Relaxed structures from a DFT study of Pt(MeCp)Me3 adsorbed on Ru(0001), with a full layer of H in fcc hollows

They can include metastable forms and reference structures, such as a clean host or a free molecule. Learned potentials proposed many of the starting structures, and made any amorphous part.

A slab (C9H32PtRu64), relaxed in r2SCAN+rVV10 with the first 32 atoms held:
106
Lattice="10.788 0 0 -5.394 9.3427 0 0 0 28" pbc="T T F"
Ru 0 1.557 5
Ru 2.697 1.557 5
Ru 5.394 1.557 5
Ru 8.091 1.557 5
Ru -1.349 3.893 5
Ru 1.349 3.893 5
Ru 4.045 3.893 5
Ru 6.743 3.893 5
Ru -2.697 6.229 5
Ru 0 6.229 5
Ru 2.697 6.229 5
Ru 5.394 6.229 5
Ru -4.045 8.564 5
Ru -1.349 8.564 5
Ru 1.349 8.564 5
Ru 4.045 8.564 5
Ru 1.349 0.779 7.126
Ru 4.045 0.779 7.126
Ru 6.743 0.779 7.126
Ru 9.44 0.779 7.126
Ru 0 3.114 7.126
Ru 2.697 3.114 7.126
Ru 5.394 3.114 7.126
Ru 8.091 3.114 7.126
Ru -1.349 5.45 7.126
Ru 1.349 5.45 7.126
Ru 4.045 5.45 7.126
Ru 6.743 5.45 7.126
Ru -2.697 7.786 7.126
Ru 0 7.786 7.126
Ru 2.697 7.786 7.126
Ru 5.394 7.786 7.126
Ru 0.005 1.555 9.232
Ru 2.703 1.554 9.234
Ru 5.399 1.554 9.233
Ru 8.096 1.555 9.231
Ru -1.344 3.889 9.232
Ru 1.353 3.89 9.231
Ru 4.051 3.889 9.23
Ru 6.748 3.89 9.231
Ru -2.692 6.225 9.231
Ru 0.005 6.226 9.231
Ru 2.702 6.226 9.232
Ru 5.4 6.226 9.232
Ru -4.04 8.561 9.237
Ru -1.344 8.562 9.235
Ru 1.353 8.562 9.23
Ru 4.05 8.562 9.232
Ru 1.357 0.773 11.341
Ru 4.051 0.773 11.339
Ru 6.751 0.774 11.338
Ru 9.447 0.776 11.337
Ru 0.008 3.11 11.338
Ru 2.704 3.112 11.336
Ru 5.402 3.111 11.337
Ru 8.099 3.11 11.337
Ru -1.341 5.446 11.337
Ru 1.355 5.446 11.336
Ru 4.053 5.445 11.336
Ru 6.75 5.445 11.338
Ru -2.69 7.782 11.34
Ru 0.009 7.78 11.335
Ru 2.703 7.783 11.336
Ru 5.401 7.78 11.335
H 0.005 0.001 12.365
H -1.336 2.329 12.376
H 1.362 2.341 12.37
H 4.054 2.35 12.363
H 6.747 2.326 12.375
H -2.686 4.67 12.375
H 0.008 4.665 12.374
H 2.708 4.665 12.374
H 5.407 4.666 12.376
H -1.326 6.995 12.367
H 1.36 7.002 12.375
H 4.045 6.996 12.367
H 6.749 6.992 12.368
H -2.699 9.331 12.357
H 0.026 9.334 12.362
H 2.708 9.337 12.376
H 5.374 7.796 14.264
H 4.107 1.738 14.833
H -0.354 8.562 14.82
C 3.514 0.84 14.906
C -1.391 8.853 14.895
C 2.085 0.776 15.028
H -2.46 6.884 15.002
C -2.502 7.963 15.005
H 1.41 1.619 15.059
C -3.695 8.753 15.088
C 5.707 8.229 15.214
H 5.007 9.021 15.48
H 5.645 7.442 15.968
Pt -2.351 9.223 16.973
H 3.82 2.231 17.811
H -0.597 7.456 17.76
H 0.046 9.1 18.025
C -0.831 8.457 18.126
C 3.118 1.509 18.231
H -4.633 8.787 18.158
H 2.125 1.956 18.296
H -3.597 7.338 18.293
C -3.625 8.427 18.376
H 3.45 1.228 19.229
H -1.111 8.398 19.177
H -3.356 8.716 19.39

A slab (C9H32PtRu64), relaxed in r2SCAN+rVV10 with the first 32 atoms held:
106
Lattice="10.788 0 0 -5.394 9.3427 0 0 0 28" pbc="T T F"
Ru 0 1.557 5
Ru 2.697 1.557 5
Ru 5.394 1.557 5
Ru 8.091 1.557 5
Ru -1.349 3.893 5
Ru 1.349 3.893 5
Ru 4.045 3.893 5
Ru 6.743 3.893 5
Ru -2.697 6.229 5
Ru 0 6.229 5
Ru 2.697 6.229 5
Ru 5.394 6.229 5
Ru -4.045 8.564 5
Ru -1.349 8.564 5
Ru 1.349 8.564 5
Ru 4.045 8.564 5
Ru 1.349 0.779 7.126
Ru 4.045 0.779 7.126
Ru 6.743 0.779 7.126
Ru 9.44 0.779 7.126
Ru 0 3.114 7.126
Ru 2.697 3.114 7.126
Ru 5.394 3.114 7.126
Ru 8.091 3.114 7.126
Ru -1.349 5.45 7.126
Ru 1.349 5.45 7.126
Ru 4.045 5.45 7.126
Ru 6.743 5.45 7.126
Ru -2.697 7.786 7.126
Ru 0 7.786 7.126
Ru 2.697 7.786 7.126
Ru 5.394 7.786 7.126
Ru 0.006 1.556 9.235
Ru 2.701 1.554 9.235
Ru 5.399 1.556 9.232
Ru 8.096 1.555 9.232
Ru -1.345 3.89 9.231
Ru 1.353 3.89 9.236
Ru 4.05 3.89 9.232
Ru 6.747 3.891 9.232
Ru -2.693 6.226 9.231
Ru 0.005 6.225 9.232
Ru 2.703 6.226 9.231
Ru 5.399 6.225 9.23
Ru -4.041 8.562 9.233
Ru -1.344 8.562 9.231
Ru 1.353 8.562 9.232
Ru 4.051 8.562 9.23
Ru 1.356 0.777 11.339
Ru 4.053 0.774 11.336
Ru 6.75 0.776 11.336
Ru 9.444 0.773 11.336
Ru 0.008 3.111 11.34
Ru 2.703 3.111 11.34
Ru 5.401 3.11 11.338
Ru 8.099 3.111 11.338
Ru -1.341 5.447 11.338
Ru 1.355 5.447 11.334
Ru 4.054 5.447 11.337
Ru 6.75 5.446 11.337
Ru -2.689 7.781 11.338
Ru 0.006 7.783 11.336
Ru 2.706 7.782 11.336
Ru 5.401 7.782 11.338
H 1.359 2.343 12.356
H 4.062 2.323 12.371
H 6.753 2.333 12.374
H 9.434 2.324 12.365
H -2.684 4.664 12.376
H 0.006 4.677 12.368
H 2.714 4.667 12.363
H 5.401 4.665 12.376
H -4.036 7.008 12.375
H -1.339 7 12.376
H 1.359 7.014 12.365
H 4.055 7 12.376
H -2.672 9.33 12.366
H 0.01 9.337 12.374
H 2.708 9.336 12.375
H 5.392 9.325 12.364
H 1.488 5.529 14.274
H 10.198 0.865 14.805
H 2.028 0.269 14.85
C 1.601 1.257 14.916
C 0.221 1.574 14.889
C 2.328 2.489 15.039
C 0.082 2.993 14.993
H -0.845 3.547 14.979
H 3.402 2.594 15.076
C 1.394 3.559 15.085
C 1.711 5.008 15.21
H 2.767 5.163 15.434
H 1.116 5.48 15.994
Pt 1.032 2.181 16.973
H 9.355 1.791 17.737
H 2.471 0.174 17.826
H 10.31 0.311 18.017
C -0.488 1.397 18.114
C 2.296 1.167 18.242
H 1.994 4.295 18.156
H 3.241 1.708 18.311
H 0.213 4.288 18.291
C 1.117 3.682 18.374
H 1.867 1.067 19.238
H -0.383 1.664 19.164
H 1.196 3.296 19.389

A slab (C9H32PtRu64), relaxed in r2SCAN+rVV10 with the first 32 atoms held:
106
Lattice="10.788 0 0 -5.394 9.3427 0 0 0 28" pbc="T T F"
Ru 0 1.557 5
Ru 2.697 1.557 5
Ru 5.394 1.557 5
Ru 8.091 1.557 5
Ru -1.349 3.893 5
Ru 1.349 3.893 5
Ru 4.045 3.893 5
Ru 6.743 3.893 5
Ru -2.697 6.229 5
Ru 0 6.229 5
Ru 2.697 6.229 5
Ru 5.394 6.229 5
Ru -4.045 8.564 5
Ru -1.349 8.564 5
Ru 1.349 8.564 5
Ru 4.045 8.564 5
Ru 1.349 0.779 7.126
Ru 4.045 0.779 7.126
Ru 6.743 0.779 7.126
Ru 9.44 0.779 7.126
Ru 0 3.114 7.126
Ru 2.697 3.114 7.126
Ru 5.394 3.114 7.126
Ru 8.091 3.114 7.126
Ru -1.349 5.45 7.126
Ru 1.349 5.45 7.126
Ru 4.045 5.45 7.126
Ru 6.743 5.45 7.126
Ru -2.697 7.786 7.126
Ru 0 7.786 7.126
Ru 2.697 7.786 7.126
Ru 5.394 7.786 7.126
Ru 0.005 1.555 9.232
Ru 2.703 1.554 9.234
Ru 5.399 1.554 9.233
Ru 8.096 1.555 9.23
Ru -1.344 3.889 9.232
Ru 1.353 3.89 9.231
Ru 4.051 3.889 9.23
Ru 6.748 3.89 9.231
Ru -2.692 6.225 9.231
Ru 0.005 6.226 9.231
Ru 2.702 6.226 9.233
Ru 5.4 6.226 9.232
Ru -4.04 8.561 9.237
Ru -1.344 8.562 9.235
Ru 1.353 8.562 9.23
Ru 4.05 8.562 9.232
Ru 1.358 0.774 11.341
Ru 4.051 0.774 11.339
Ru 6.751 0.774 11.337
Ru 9.447 0.776 11.337
Ru 0.008 3.11 11.338
Ru 2.704 3.112 11.337
Ru 5.402 3.111 11.338
Ru 8.099 3.11 11.336
Ru -1.341 5.446 11.337
Ru 1.355 5.446 11.336
Ru 4.053 5.445 11.336
Ru 6.75 5.445 11.338
Ru -2.69 7.782 11.34
Ru 0.01 7.779 11.335
Ru 2.703 7.783 11.336
Ru 5.402 7.78 11.335
H 0.005 0.002 12.365
H -1.336 2.329 12.376
H 1.362 2.341 12.371
H 4.055 2.348 12.364
H 6.747 2.326 12.375
H -2.686 4.67 12.375
H 0.008 4.665 12.374
H 2.708 4.665 12.374
H 5.406 4.666 12.376
H -1.326 6.995 12.366
H 1.36 7.002 12.375
H 4.045 6.996 12.367
H 6.748 6.992 12.368
H -2.699 9.332 12.358
H 0.026 9.335 12.36
H 2.708 9.337 12.376
H 5.321 7.918 14.248
H -0.322 8.685 14.802
C 3.449 0.865 14.924
H 3.988 1.798 14.867
C -1.373 8.913 14.894
H -2.328 6.881 14.99
C -2.434 7.956 15.001
C 2.029 0.719 15.06
H 1.306 1.52 15.099
C -3.665 8.669 15.105
C 5.77 8.064 15.236
H 5.816 7.088 15.72
H 5.101 8.706 15.81
Pt -2.345 9.204 16.985
H 0.055 8.54 17.782
H 2.679 2.288 17.877
H 4.381 1.812 18.123
H -1.078 7.201 18.109
H -4.022 7.565 18.124
C 3.343 1.488 18.209
C -0.934 8.281 18.164
C -3.703 8.574 18.393
H -4.561 9.248 18.378
H -1.008 8.6 19.202
H 3.127 1.253 19.25
H -3.279 8.557 19.396

A slab (C9H32PtRu64), relaxed in r2SCAN+rVV10 with the first 32 atoms held:
106
Lattice="10.788 0 0 -5.394 9.3427 0 0 0 28" pbc="T T F"
Ru 0 1.557 5
Ru 2.697 1.557 5
Ru 5.394 1.557 5
Ru 8.091 1.557 5
Ru -1.349 3.893 5
Ru 1.349 3.893 5
Ru 4.045 3.893 5
Ru 6.743 3.893 5
Ru -2.697 6.229 5
Ru 0 6.229 5
Ru 2.697 6.229 5
Ru 5.394 6.229 5
Ru -4.045 8.564 5
Ru -1.349 8.564 5
Ru 1.349 8.564 5
Ru 4.045 8.564 5
Ru 1.349 0.779 7.126
Ru 4.045 0.779 7.126
Ru 6.743 0.779 7.126
Ru 9.44 0.779 7.126
Ru 0 3.114 7.126
Ru 2.697 3.114 7.126
Ru 5.394 3.114 7.126
Ru 8.091 3.114 7.126
Ru -1.349 5.45 7.126
Ru 1.349 5.45 7.126
Ru 4.045 5.45 7.126
Ru 6.743 5.45 7.126
Ru -2.697 7.786 7.126
Ru 0 7.786 7.126
Ru 2.697 7.786 7.126
Ru 5.394 7.786 7.126
Ru 0.006 1.554 9.231
Ru 2.702 1.554 9.231
Ru 5.399 1.554 9.232
Ru 8.096 1.554 9.232
Ru -1.343 3.89 9.233
Ru 1.354 3.89 9.232
Ru 4.051 3.89 9.232
Ru 6.748 3.89 9.232
Ru -2.692 6.227 9.231
Ru 0.005 6.226 9.232
Ru 2.702 6.226 9.237
Ru 5.399 6.226 9.232
Ru -4.04 8.562 9.233
Ru -1.343 8.562 9.231
Ru 1.354 8.562 9.232
Ru 4.051 8.561 9.232
Ru 1.358 0.776 11.337
Ru 4.052 0.774 11.336
Ru 6.751 0.774 11.338
Ru 9.446 0.774 11.338
Ru 0.008 3.111 11.338
Ru 2.705 3.108 11.335
Ru 5.402 3.111 11.338
Ru 8.098 3.11 11.337
Ru -1.339 5.446 11.338
Ru 1.356 5.446 11.338
Ru 4.055 5.446 11.339
Ru 6.749 5.445 11.337
Ru -2.687 7.783 11.337
Ru 0.006 7.783 11.335
Ru 2.706 7.783 11.339
Ru 5.401 7.781 11.335
H 0.008 0 12.369
H 8.104 0.007 12.374
H -1.336 2.329 12.373
H 1.359 2.335 12.376
H 4.056 2.335 12.375
H 6.751 2.329 12.374
H -2.687 4.668 12.373
H -0.008 4.657 12.373
H 2.713 4.657 12.354
H 5.415 4.663 12.376
H -4.029 6.997 12.367
H -1.335 6.999 12.376
H 1.355 7.012 12.353
H 4.049 6.998 12.364
H -2.69 9.335 12.376
H 0.014 9.335 12.376
H 5.377 7.729 14.292
H 1.466 4.208 14.809
C 1.998 5.143 14.905
C 1.419 6.434 14.923
H 0.364 6.655 14.852
H 4.149 4.502 15.033
C 3.419 5.298 15.029
C 3.711 6.687 15.119
C 2.469 7.395 15.058
H 2.355 8.469 15.078
C 5.061 7.299 15.249
H 5.805 6.558 15.54
H 5.064 8.105 15.985
Pt 2.408 6.084 16.994
H 1.629 3.716 17.777
H 0.64 7.813 17.833
H 0.016 6.158 18.066
H 3.334 3.966 18.24
C 2.343 4.421 18.206
H 4.693 6.535 18.167
C 0.887 6.806 18.175
C 3.678 6.857 18.413
H 3.618 7.946 18.38
H 2.029 4.675 19.217
H 1.175 6.845 19.225
H 3.431 6.516 19.418

A slab (C9H32PtRu64), relaxed in r2SCAN+rVV10 with the first 32 atoms held:
106
Lattice="10.788 0 0 -5.394 9.3427 0 0 0 28" pbc="T T F"
Ru 0 1.557 5
Ru 2.697 1.557 5
Ru 5.394 1.557 5
Ru 8.091 1.557 5
Ru -1.349 3.893 5
Ru 1.349 3.893 5
Ru 4.045 3.893 5
Ru 6.743 3.893 5
Ru -2.697 6.229 5
Ru 0 6.229 5
Ru 2.697 6.229 5
Ru 5.394 6.229 5
Ru -4.045 8.564 5
Ru -1.349 8.564 5
Ru 1.349 8.564 5
Ru 4.045 8.564 5
Ru 1.349 0.779 7.126
Ru 4.045 0.779 7.126
Ru 6.743 0.779 7.126
Ru 9.44 0.779 7.126
Ru 0 3.114 7.126
Ru 2.697 3.114 7.126
Ru 5.394 3.114 7.126
Ru 8.091 3.114 7.126
Ru -1.349 5.45 7.126
Ru 1.349 5.45 7.126
Ru 4.045 5.45 7.126
Ru 6.743 5.45 7.126
Ru -2.697 7.786 7.126
Ru 0 7.786 7.126
Ru 2.697 7.786 7.126
Ru 5.394 7.786 7.126
Ru 0.005 1.554 9.237
Ru 2.701 1.557 9.232
Ru 5.4 1.555 9.233
Ru 8.095 1.555 9.238
Ru -1.342 3.893 9.238
Ru 1.356 3.888 9.232
Ru 4.051 3.89 9.235
Ru 6.747 3.889 9.232
Ru -2.694 6.224 9.224
Ru 0.008 6.225 9.225
Ru 2.705 6.225 9.232
Ru 5.396 6.226 9.232
Ru -4.04 8.561 9.242
Ru -1.343 8.564 9.225
Ru 1.353 8.559 9.239
Ru 4.05 8.56 9.236
Ru 1.352 0.772 11.343
Ru 4.054 0.755 11.34
Ru 6.753 0.774 11.341
Ru 9.447 0.774 11.341
Ru 0.007 3.106 11.338
Ru 2.704 3.111 11.342
Ru 5.402 3.11 11.342
Ru 8.099 3.107 11.34
Ru 4.052 5.445 11.342
Ru -1.339 5.465 11.303
Ru 1.341 5.454 11.338
Ru 6.766 5.453 11.337
Ru -2.674 7.774 11.307
Ru -0.01 7.771 11.303
Ru 2.706 7.785 11.342
Ru 5.401 7.787 11.341
H -1.339 2.332 12.375
H 1.364 2.336 12.382
H 4.056 2.325 12.37
H 6.749 2.333 12.382
H -2.686 4.692 12.368
H 0 4.687 12.361
H 2.708 4.665 12.371
H 5.409 4.669 12.371
H -4.02 6.993 12.367
H 1.337 6.999 12.365
H 4.054 6.995 12.382
H -5.379 9.333 12.387
H -2.667 9.326 12.375
H -0.011 9.325 12.37
H 2.7 9.331 12.384
H -1.634 6.845 13.676
H 1.116 5.479 14.276
H -1.46 3.834 14.411
H 7.086 5.405 14.697
C -1.487 7.075 14.725
H 0.535 7.915 14.836
H -0.761 9.088 14.929
H -0.073 3.052 15.207
C -0.474 8.061 15.23
C 1.288 5.326 15.34
C -0.969 3.652 15.368
H 6.303 6.826 15.362
H 1.743 4.355 15.519
C 7.074 6.074 15.559
C -2.392 6.74 15.735
H 1.895 6.122 15.771
H -1.646 3.127 16.048
Pt -0.591 5.455 16.249
H 6.781 5.51 16.445
C -0.62 7.877 16.716
C -1.824 7.237 16.989
H 0.74 3.533 17.507
H 0.008 8.351 17.458
C 0.343 4.505 17.803
H -2.282 7.129 17.964
H 1.154 5.122 18.195
H -0.413 4.368 18.582

A slab (C9H32PtRu64), relaxed in rev-vdW-DF2 with the first 32 atoms held:
106
Lattice="10.8452 0 0 -5.4226 9.3922 0 0 0 28.1484" pbc="T T F"
Ru 0 1.565 5.027
Ru 2.711 1.565 5.027
Ru 5.423 1.565 5.027
Ru 8.134 1.565 5.027
Ru -1.356 3.914 5.027
Ru 1.356 3.914 5.027
Ru 4.066 3.914 5.027
Ru 6.779 3.914 5.027
Ru -2.711 6.262 5.027
Ru 0 6.262 5.027
Ru 2.711 6.262 5.027
Ru 5.423 6.262 5.027
Ru -4.066 8.609 5.027
Ru -1.356 8.609 5.027
Ru 1.356 8.609 5.027
Ru 4.066 8.609 5.027
Ru 1.356 0.783 7.164
Ru 4.066 0.783 7.164
Ru 6.779 0.783 7.164
Ru 9.49 0.783 7.164
Ru 0 3.131 7.164
Ru 2.711 3.131 7.164
Ru 5.423 3.131 7.164
Ru 8.134 3.131 7.164
Ru -1.356 5.479 7.164
Ru 1.356 5.479 7.164
Ru 4.066 5.479 7.164
Ru 6.779 5.479 7.164
Ru -2.711 7.827 7.164
Ru 0 7.827 7.164
Ru 2.711 7.827 7.164
Ru 5.423 7.827 7.164
Ru 0.005 1.563 9.28
Ru 2.717 1.562 9.282
Ru 5.427 1.562 9.281
Ru 8.139 1.563 9.279
Ru -1.351 3.91 9.281
Ru 1.36 3.91 9.28
Ru 4.072 3.91 9.279
Ru 6.784 3.91 9.28
Ru -2.706 6.258 9.28
Ru 0.004 6.259 9.28
Ru 2.716 6.259 9.281
Ru 5.428 6.258 9.28
Ru -4.062 8.607 9.284
Ru -1.351 8.607 9.283
Ru 1.361 8.607 9.279
Ru 4.072 8.607 9.28
Ru 1.364 0.778 11.399
Ru 4.072 0.778 11.397
Ru 6.785 0.779 11.396
Ru 9.496 0.78 11.396
Ru 0.008 3.127 11.397
Ru 2.718 3.128 11.395
Ru 5.429 3.128 11.396
Ru 8.141 3.126 11.396
Ru -1.349 5.476 11.396
Ru 1.361 5.475 11.395
Ru 4.074 5.474 11.395
Ru 6.785 5.474 11.396
Ru -2.705 7.824 11.398
Ru 0.008 7.822 11.393
Ru 2.717 7.824 11.395
Ru 5.429 7.822 11.393
H 0.005 -0.001 12.433
H -1.344 2.342 12.443
H 6.782 2.339 12.443
H 1.367 2.351 12.44
H 4.076 2.358 12.432
H -2.701 4.695 12.443
H 0.007 4.69 12.442
H 2.721 4.69 12.441
H 5.433 4.691 12.444
H -4.059 7.033 12.436
H -1.338 7.035 12.436
H 1.365 7.04 12.442
H 4.067 7.035 12.435
H -2.713 9.381 12.43
H 0.021 9.384 12.431
H 2.721 9.387 12.443
H 5.388 7.876 14.339
H 3.987 1.836 14.935
H -0.347 8.756 14.918
C 3.444 0.897 15.012
C -1.406 8.988 15.004
C 2.018 0.751 15.143
H -2.363 6.947 15.128
C -2.47 8.03 15.124
H 1.29 1.559 15.166
C -3.708 8.749 15.212
C 5.779 8.145 15.335
H 5.066 8.85 15.789
H 5.798 7.227 15.94
Pt -2.382 9.314 17.093
H 4.111 2.154 17.984
H -0.768 7.431 17.966
H 0.034 9.032 18.111
H 2.331 2.192 18.232
C 3.237 1.578 18.321
C -0.902 8.478 18.273
H -4.689 9.078 18.324
H -3.781 7.527 18.42
C -3.708 8.62 18.519
H -1.161 8.512 19.338
H 3.379 1.29 19.37
H -3.391 8.868 19.54

A slab (C9H32PtRu64), relaxed in vdW-DF2 with the first 32 atoms held:
106
Lattice="11.1785 0 0 -5.5893 9.6809 0 0 0 29.0136" pbc="T T F"
Ru 0 1.613 5.181
Ru 2.795 1.613 5.181
Ru 5.589 1.613 5.181
Ru 8.384 1.613 5.181
Ru -1.398 4.034 5.181
Ru 1.398 4.034 5.181
Ru 4.191 4.034 5.181
Ru 6.987 4.034 5.181
Ru -2.795 6.455 5.181
Ru 0 6.455 5.181
Ru 2.795 6.455 5.181
Ru 5.589 6.455 5.181
Ru -4.191 8.874 5.181
Ru -1.398 8.874 5.181
Ru 1.398 8.874 5.181
Ru 4.191 8.874 5.181
Ru 1.398 0.807 7.384
Ru 4.191 0.807 7.384
Ru 6.987 0.807 7.384
Ru 9.782 0.807 7.384
Ru 0 3.227 7.384
Ru 2.795 3.227 7.384
Ru 5.589 3.227 7.384
Ru 8.384 3.227 7.384
Ru -1.398 5.647 7.384
Ru 1.398 5.647 7.384
Ru 4.191 5.647 7.384
Ru 6.987 5.647 7.384
Ru -2.795 8.068 7.384
Ru 0 8.068 7.384
Ru 2.795 8.068 7.384
Ru 5.589 8.068 7.384
Ru 0.005 1.612 9.565
Ru 2.8 1.61 9.567
Ru 5.595 1.611 9.566
Ru 8.389 1.611 9.565
Ru -1.392 4.031 9.566
Ru 1.403 4.031 9.565
Ru 4.198 4.031 9.565
Ru 6.993 4.031 9.565
Ru -2.789 6.451 9.566
Ru 0.005 6.451 9.565
Ru 2.8 6.451 9.567
Ru 5.595 6.45 9.565
Ru -4.186 8.871 9.568
Ru -1.391 8.872 9.567
Ru 1.403 8.872 9.566
Ru 4.198 8.872 9.566
Ru 1.405 0.804 11.747
Ru 4.198 0.803 11.745
Ru 6.994 0.804 11.748
Ru 9.787 0.804 11.747
Ru 0.008 3.224 11.748
Ru 2.8 3.227 11.744
Ru 5.596 3.225 11.747
Ru 8.39 3.224 11.747
Ru -1.391 5.646 11.748
Ru 1.403 5.643 11.747
Ru 4.199 5.644 11.747
Ru 6.994 5.643 11.747
Ru -2.788 8.065 11.747
Ru 0.007 8.064 11.746
Ru 2.801 8.064 11.747
Ru 5.595 8.065 11.744
H -1.388 2.417 12.771
H 1.402 2.424 12.765
H 4.202 2.43 12.758
H 6.988 2.414 12.773
H -2.788 4.84 12.771
H 0.005 4.836 12.771
H 2.802 4.838 12.772
H 5.596 4.837 12.773
H -4.184 7.255 12.763
H -1.387 7.258 12.771
H 1.404 7.258 12.77
H 4.196 7.256 12.768
H -5.588 9.678 12.765
H -2.799 9.671 12.756
H 0.017 9.672 12.764
H 2.802 9.679 12.772
H 5.892 8.118 14.895
H 5.11 0.572 15.408
H 3.353 2.614 15.408
C 4.04 0.49 15.515
C 3.111 1.567 15.514
C 1.791 1.02 15.665
H 0.868 1.579 15.669
H -1.88 7.95 15.68
C -2.294 8.947 15.669
C -3.684 9.271 15.747
C 6.356 8.295 15.871
H 6.701 7.332 16.252
H 5.576 8.671 16.538
Pt 3.028 0.569 17.758
H 5.542 0.481 18.62
H 2.037 2.864 18.664
H 3.823 2.93 18.697
C 2.946 2.326 18.931
H -0.823 8.573 18.884
H -3.823 8.282 19.015
C -0.941 9.652 18.98
H 0.769 0.086 19.071
C -3.819 9.357 19.203
H 4.469 0.231 20.022
H 2.936 2.088 19.993
H -3.47 9.552 20.215
